Relaxed structures from a DFT study of a neutral P atom on Si's site in clean Si(001)-2×1, with its top layer of Ge

They can include metastable forms and reference structures, such as a clean host or a free molecule. Learned potentials proposed many of the starting structures, and made any amorphous part.

A slab (Ge16H32PSi207, net moment 1 μB), relaxed in r2SCAN+rVV10 with the first 64 atoms held:
256
Lattice="15.3748 0 0 0 15.3748 0 0 0 32.5" pbc="T T F"
H 1.133 1.922 6
H 2.711 1.922 6
H 4.977 1.922 6
H 6.554 1.922 6
H 8.82 1.922 6
H 10.398 1.922 6
H 12.664 1.922 6
H 14.242 1.922 6
H 1.133 5.766 6
H 2.711 5.766 6
H 4.977 5.766 6
H 6.554 5.766 6
H 8.82 5.766 6
H 10.398 5.766 6
H 12.664 5.766 6
H 14.242 5.766 6
H 1.133 9.609 6
H 2.711 9.609 6
H 4.977 9.609 6
H 6.554 9.609 6
H 8.82 9.609 6
H 10.398 9.609 6
H 12.664 9.609 6
H 14.242 9.609 6
H 1.133 13.453 6
H 2.711 13.453 6
H 4.977 13.453 6
H 6.554 13.453 6
H 8.82 13.453 6
H 10.398 13.453 6
H 12.664 13.453 6
H 14.242 13.453 6
Si 0 1.922 6.968
Si 3.844 1.922 6.968
Si 7.687 1.922 6.968
Si 11.531 1.922 6.968
Si 0 5.766 6.968
Si 3.844 5.766 6.968
Si 7.687 5.766 6.968
Si 11.531 5.766 6.968
Si 0 9.609 6.968
Si 3.844 9.609 6.968
Si 7.687 9.609 6.968
Si 11.531 9.609 6.968
Si 0 13.453 6.968
Si 3.844 13.453 6.968
Si 7.687 13.453 6.968
Si 11.531 13.453 6.968
Si 0 0 8.327
Si 3.844 0 8.327
Si 7.687 0 8.327
Si 11.531 0 8.327
Si 0 3.844 8.327
Si 3.844 3.844 8.327
Si 7.687 3.844 8.327
Si 11.531 3.844 8.327
Si 0 7.687 8.327
Si 3.844 7.687 8.327
Si 7.687 7.687 8.327
Si 11.531 7.687 8.327
Si 0 11.531 8.327
Si 3.844 11.531 8.327
Si 7.687 11.531 8.327
Si 11.531 11.531 8.327
Si 1.923 0.002 9.683
Si 5.765 0 9.686
Si 9.61 0 9.681
Si 13.452 0.002 9.689
Si 1.922 3.844 9.682
Si 5.765 3.843 9.686
Si 9.609 3.843 9.68
Si 13.452 3.844 9.687
Si 1.923 7.687 9.682
Si 5.766 7.688 9.686
Si 9.609 7.688 9.68
Si 13.452 7.687 9.687
Si 1.923 11.529 9.683
Si 5.765 11.532 9.686
Si 9.609 11.531 9.681
Si 13.452 11.529 9.689
Si 1.924 1.926 11.042
Si 5.764 1.922 11.046
Si 9.61 1.922 11.036
Si 1.921 5.765 11.037
Si 5.764 5.765 11.045
Si 9.611 5.766 11.034
Si 13.453 5.766 11.047
Si 1.924 9.606 11.042
Si 5.764 9.609 11.046
Si 9.61 9.609 11.036
Si 1.921 13.453 11.036
Si 5.765 13.453 11.047
Si 9.61 13.453 11.036
Si 13.453 13.453 11.047
Si 13.45 1.925 11.052
Si 13.45 9.606 11.052
Si 0.006 1.922 12.402
Si 3.843 1.926 12.408
Si 7.693 1.916 12.396
Si 11.52 1.926 12.408
Si 0.006 5.765 12.401
Si 3.839 5.766 12.4
Si 7.694 5.765 12.395
Si 11.523 5.766 12.4
Si 0.006 9.609 12.402
Si 3.843 9.605 12.408
Si 7.693 9.614 12.396
Si 11.52 9.606 12.407
Si 0.006 13.453 12.4
Si 3.837 13.453 12.399
Si 7.694 13.453 12.398
Si 11.525 13.453 12.399
Si 7.7 3.842 13.749
Si 7.694 7.688 13.749
Si 0.006 -0.001 13.759
Si 3.83 0 13.76
Si 11.521 -0.001 13.759
Si 0.011 3.844 13.759
Si 3.839 3.854 13.77
Si 11.523 3.853 13.769
Si 0.006 7.686 13.759
Si 3.834 7.678 13.77
Si 11.518 7.679 13.768
Si 0.012 11.531 13.759
Si 3.835 11.532 13.759
Si 7.7 11.533 13.758
Si 11.526 11.532 13.759
Si 7.694 15.373 13.758
Si 1.917 -0.001 15.138
Si 13.45 -0.001 15.098
Si 1.924 3.842 15.141
Si 5.786 3.835 15.105
Si 9.597 3.833 15.144
Si 13.457 3.842 15.102
Si 1.917 7.69 15.14
Si 5.779 7.695 15.106
Si 9.59 7.698 15.143
Si 13.45 7.689 15.101
Si 1.924 11.533 15.138
Si 5.768 11.536 15.094
Si 9.613 11.537 15.134
Si 13.457 11.532 15.099
Si 5.762 15.37 15.095
Si 9.606 15.37 15.134
Si 13.445 5.766 16.445
Si 5.758 9.618 16.449
Si 5.763 13.452 16.45
Si 13.453 13.453 16.449
Si 1.919 1.92 16.505
Si 5.76 1.913 16.451
Si 9.617 1.913 16.506
Si 13.455 1.919 16.45
Si 1.925 5.766 16.5
Si 5.774 5.764 16.459
Si 9.601 5.766 16.509
Si 1.918 9.612 16.505
Si 9.617 9.618 16.505
Si 13.454 9.611 16.45
Si 1.919 13.453 16.505
Si 9.611 13.453 16.507
Si 3.868 1.916 17.837
Si 7.661 1.927 17.82
Si 11.565 1.916 17.839
Si 15.346 1.921 17.839
P 7.659 5.764 17.83
Si 15.343 5.765 17.84
Si 3.867 9.613 17.837
Si 7.658 9.606 17.817
Si 11.564 9.612 17.839
Si 15.345 9.612 17.839
Si 3.87 13.454 17.835
Si 7.657 13.451 17.831
Si 11.562 13.455 17.836
Si 15.345 13.452 17.836
Si 3.875 5.766 17.853
Si 11.555 5.768 17.855
Si 7.661 0.004 19.196
Si 3.864 3.838 19.193
Si 11.569 3.838 19.194
Si 15.314 3.844 19.197
Si 7.637 3.854 19.192
Si 3.896 7.693 19.198
Si 7.664 7.676 19.183
Si 11.599 7.694 19.202
Si 15.346 7.688 19.193
Si 3.868 11.534 19.194
Si 7.626 11.525 19.2
Si 11.56 11.535 19.195
Si 15.312 11.534 19.199
Si 3.903 15.372 19.198
Si 11.594 15.371 19.202
Si 15.347 15.373 19.195
Si 1.9 3.845 20.468
Si 9.606 3.864 20.461
Si 1.933 7.686 20.468
Si 9.631 7.665 20.458
Si 1.901 11.532 20.465
Si 9.592 11.532 20.462
Si 1.939 15.373 20.464
Si 9.627 15.372 20.463
Si 5.79 -0.001 20.638
Si 13.479 -0.001 20.647
Si 13.435 3.846 20.648
Si 5.735 3.863 20.633
Si 5.783 7.668 20.632
Si 13.482 7.687 20.65
Si 5.74 11.531 20.638
Si 13.429 11.533 20.645
Si 1.92 1.921 21.797
Si 9.594 1.925 21.784
Si 1.921 5.765 21.806
Si 9.608 5.765 21.82
Si 1.917 9.61 21.798
Si 9.59 9.603 21.781
Si 1.924 13.453 21.804
Si 9.607 13.451 21.806
Si 5.777 1.927 22.016
Si 13.455 1.922 22.033
Si 5.766 5.766 22.043
Si 13.454 5.766 22.04
Si 5.774 9.605 22.018
Si 13.45 9.612 22.034
Si 5.769 13.453 22.031
Si 13.455 13.453 22.04
Si 3.771 1.807 23.278
Si 11.441 1.81 23.274
Si 0.082 2.046 23.296
Si 7.769 2.048 23.287
Si 0.081 5.634 23.301
Si 7.765 5.634 23.303
Si 3.762 5.9 23.299
Si 11.455 5.901 23.304
Si 3.767 9.478 23.278
Si 11.434 9.484 23.271
Si 0.077 9.734 23.295
Si 7.765 9.727 23.287
Si 0.084 13.322 23.3
Si 7.765 13.32 23.296
Si 3.771 13.587 23.291
Si 11.452 13.587 23.298
Ge 2.914 3.848 24.108
Ge 10.592 3.853 24.104
Ge 0.935 7.686 24.108
Ge 8.618 7.683 24.112
Ge 2.925 11.532 24.098
Ge 10.588 11.537 24.094
Ge 0.942 15.372 24.107
Ge 8.616 15.37 24.1
Ge 3.324 0.012 24.892
Ge 10.988 0.019 24.883
Ge 0.54 3.838 24.905
Ge 8.221 3.835 24.902
Ge 3.314 7.697 24.903
Ge 10.991 7.703 24.899
Ge 0.551 11.524 24.901
Ge 8.22 11.521 24.892

A slab (Ge16H32PSi207, net moment 1 μB), relaxed in r2SCAN+rVV10 with the first 64 atoms held:
256
Lattice="15.3748 0 0 0 15.3748 0 0 0 32.5" pbc="T T F"
H 1.133 1.922 6
H 2.711 1.922 6
H 4.977 1.922 6
H 6.554 1.922 6
H 8.82 1.922 6
H 10.398 1.922 6
H 12.664 1.922 6
H 14.242 1.922 6
H 1.133 5.766 6
H 2.711 5.766 6
H 4.977 5.766 6
H 6.554 5.766 6
H 8.82 5.766 6
H 10.398 5.766 6
H 12.664 5.766 6
H 14.242 5.766 6
H 1.133 9.609 6
H 2.711 9.609 6
H 4.977 9.609 6
H 6.554 9.609 6
H 8.82 9.609 6
H 10.398 9.609 6
H 12.664 9.609 6
H 14.242 9.609 6
H 1.133 13.453 6
H 2.711 13.453 6
H 4.977 13.453 6
H 6.554 13.453 6
H 8.82 13.453 6
H 10.398 13.453 6
H 12.664 13.453 6
H 14.242 13.453 6
Si 0 1.922 6.968
Si 3.844 1.922 6.968
Si 7.687 1.922 6.968
Si 11.531 1.922 6.968
Si 0 5.766 6.968
Si 3.844 5.766 6.968
Si 7.687 5.766 6.968
Si 11.531 5.766 6.968
Si 0 9.609 6.968
Si 3.844 9.609 6.968
Si 7.687 9.609 6.968
Si 11.531 9.609 6.968
Si 0 13.453 6.968
Si 3.844 13.453 6.968
Si 7.687 13.453 6.968
Si 11.531 13.453 6.968
Si 0 0 8.327
Si 3.844 0 8.327
Si 7.687 0 8.327
Si 11.531 0 8.327
Si 0 3.844 8.327
Si 3.844 3.844 8.327
Si 7.687 3.844 8.327
Si 11.531 3.844 8.327
Si 0 7.687 8.327
Si 3.844 7.687 8.327
Si 7.687 7.687 8.327
Si 11.531 7.687 8.327
Si 0 11.531 8.327
Si 3.844 11.531 8.327
Si 7.687 11.531 8.327
Si 11.531 11.531 8.327
Si 1.922 0 9.68
Si 5.766 0 9.685
Si 9.609 0 9.68
Si 13.453 0 9.686
Si 1.922 3.841 9.681
Si 5.772 3.844 9.692
Si 9.603 3.844 9.687
Si 13.453 3.841 9.686
Si 1.922 7.687 9.681
Si 5.766 7.687 9.682
Si 9.609 7.687 9.676
Si 13.453 7.687 9.686
Si 1.922 11.534 9.681
Si 5.771 11.531 9.692
Si 9.603 11.53 9.687
Si 13.453 11.534 9.686
Si 1.92 1.921 11.037
Si 5.763 1.921 11.049
Si 9.612 1.921 11.038
Si 13.454 1.921 11.047
Si 1.917 5.765 11.033
Si 9.619 5.779 11.043
Si 13.458 5.764 11.043
Si 1.917 9.61 11.033
Si 9.619 9.596 11.043
Si 13.458 9.61 11.043
Si 1.92 13.454 11.037
Si 5.763 13.454 11.049
Si 9.612 13.454 11.038
Si 13.454 13.454 11.047
Si 5.755 5.779 11.053
Si 5.755 9.596 11.053
Si 0.006 1.92 12.401
Si 3.835 1.919 12.4
Si 7.694 1.928 12.395
Si 11.527 1.919 12.4
Si 0.006 5.763 12.401
Si 3.829 5.758 12.401
Si 7.693 5.771 12.407
Si 11.534 5.758 12.401
Si 0.006 9.612 12.401
Si 3.829 9.617 12.401
Si 7.693 9.603 12.407
Si 11.534 9.617 12.401
Si 7.694 13.447 12.395
Si 0.006 13.454 12.401
Si 3.835 13.456 12.4
Si 11.527 13.456 12.4
Si 3.837 7.688 13.742
Si 11.516 7.687 13.741
Si 0.007 0 13.76
Si 3.83 0 13.762
Si 7.694 0 13.762
Si 11.521 0 13.762
Si 0.012 3.841 13.759
Si 3.832 3.839 13.761
Si 7.699 3.846 13.779
Si 11.529 3.839 13.761
Si 0.007 7.687 13.754
P 7.693 7.687 13.753
Si 0.012 11.533 13.759
Si 3.832 11.537 13.761
Si 7.699 11.528 13.779
Si 11.529 11.537 13.761
Si 1.917 0 15.14
Si 5.761 0 15.098
Si 9.607 0 15.138
Si 13.451 0 15.1
Si 1.923 3.841 15.141
Si 5.762 3.835 15.101
Si 9.619 3.835 15.141
Si 13.459 3.842 15.101
Si 1.924 7.687 15.143
Si 5.772 7.687 15.094
Si 9.598 7.687 15.13
Si 13.445 7.687 15.103
Si 1.923 11.533 15.141
Si 5.762 11.54 15.101
Si 9.619 11.54 15.14
Si 13.459 11.533 15.101
Si 5.784 5.757 16.444
Si 13.453 5.765 16.447
Si 5.783 9.618 16.444
Si 13.453 9.61 16.448
Si 1.921 1.92 16.507
Si 5.766 1.916 16.455
Si 9.608 1.916 16.511
Si 13.454 1.92 16.452
Si 1.921 5.765 16.504
Si 9.591 5.757 16.5
Si 1.921 9.61 16.503
Si 9.59 9.618 16.499
Si 1.921 13.455 16.508
Si 5.766 13.459 16.455
Si 9.608 13.459 16.512
Si 13.454 13.454 16.451
Si 3.872 1.92 17.837
Si 7.658 1.921 17.84
Si 11.561 1.92 17.837
Si 15.346 1.923 17.838
Si 3.876 5.778 17.827
Si 7.658 5.763 17.849
Si 11.557 5.778 17.826
Si 15.345 5.766 17.837
Si 3.875 9.597 17.827
Si 7.658 9.611 17.849
Si 11.556 9.597 17.826
Si 15.346 9.608 17.837
Si 3.872 13.455 17.837
Si 7.658 13.453 17.841
Si 11.561 13.455 17.837
Si 15.346 13.452 17.838
Si 3.906 0 19.2
Si 7.659 0 19.198
Si 11.591 0 19.2
Si 15.347 0 19.193
Si 3.879 3.849 19.184
Si 7.626 3.839 19.205
Si 11.551 3.849 19.183
Si 15.314 3.845 19.196
Si 3.908 7.688 19.2
Si 7.66 7.687 19.202
Si 11.589 7.687 19.2
Si 15.347 7.687 19.193
Si 3.878 11.526 19.184
Si 7.626 11.536 19.205
Si 11.551 11.526 19.183
Si 15.314 11.53 19.196
Si 1.94 0 20.463
Si 9.627 0 20.466
Si 1.909 3.849 20.455
Si 9.593 3.845 20.466
Si 1.939 7.687 20.463
Si 9.627 7.687 20.47
Si 1.909 11.526 20.455
Si 9.593 11.53 20.466
Si 5.789 0 20.646
Si 13.477 0 20.642
Si 5.739 3.845 20.645
Si 13.424 3.849 20.634
Si 5.789 7.688 20.649
Si 13.477 7.688 20.642
Si 5.739 11.53 20.645
Si 13.424 11.526 20.634
Si 1.924 1.926 21.792
Si 9.61 1.922 21.8
Si 1.923 5.765 21.8
Si 9.609 5.765 21.806
Si 1.923 9.609 21.798
Si 9.609 9.61 21.803
Si 1.924 13.449 21.794
Si 9.61 13.453 21.802
Si 5.765 1.922 22.035
Si 13.45 1.926 22.026
Si 5.765 5.765 22.038
Si 13.451 5.766 22.031
Si 5.765 9.61 22.038
Si 13.451 9.609 22.031
Si 13.45 13.449 22.026
Si 5.765 13.453 22.036
Si 3.761 1.798 23.291
Si 11.452 1.796 23.291
Si 7.768 2.049 23.293
Si 0.08 2.053 23.281
Si 0.079 5.635 23.29
Si 7.768 5.636 23.296
Si 3.762 5.895 23.296
Si 11.452 5.895 23.296
Si 3.761 9.483 23.294
Si 11.451 9.483 23.295
Si 0.079 9.736 23.288
Si 7.768 9.736 23.296
Si 0.079 13.319 23.282
Si 7.768 13.323 23.294
Si 3.761 13.581 23.293
Si 11.452 13.581 23.292
Ge 2.906 3.846 24.106
Ge 10.599 3.845 24.107
Ge 0.93 7.685 24.103
Ge 8.621 7.686 24.107
Ge 2.906 11.533 24.106
Ge 10.598 11.533 24.107
Ge 0.927 15.373 24.093
Ge 8.621 15.373 24.106
Ge 3.297 0.003 24.893
Ge 10.996 0.002 24.897
Ge 0.531 3.84 24.896
Ge 8.225 3.841 24.901
Ge 3.304 7.69 24.901
Ge 10.996 7.689 24.901
Ge 0.531 11.53 24.896
Ge 8.224 11.53 24.902
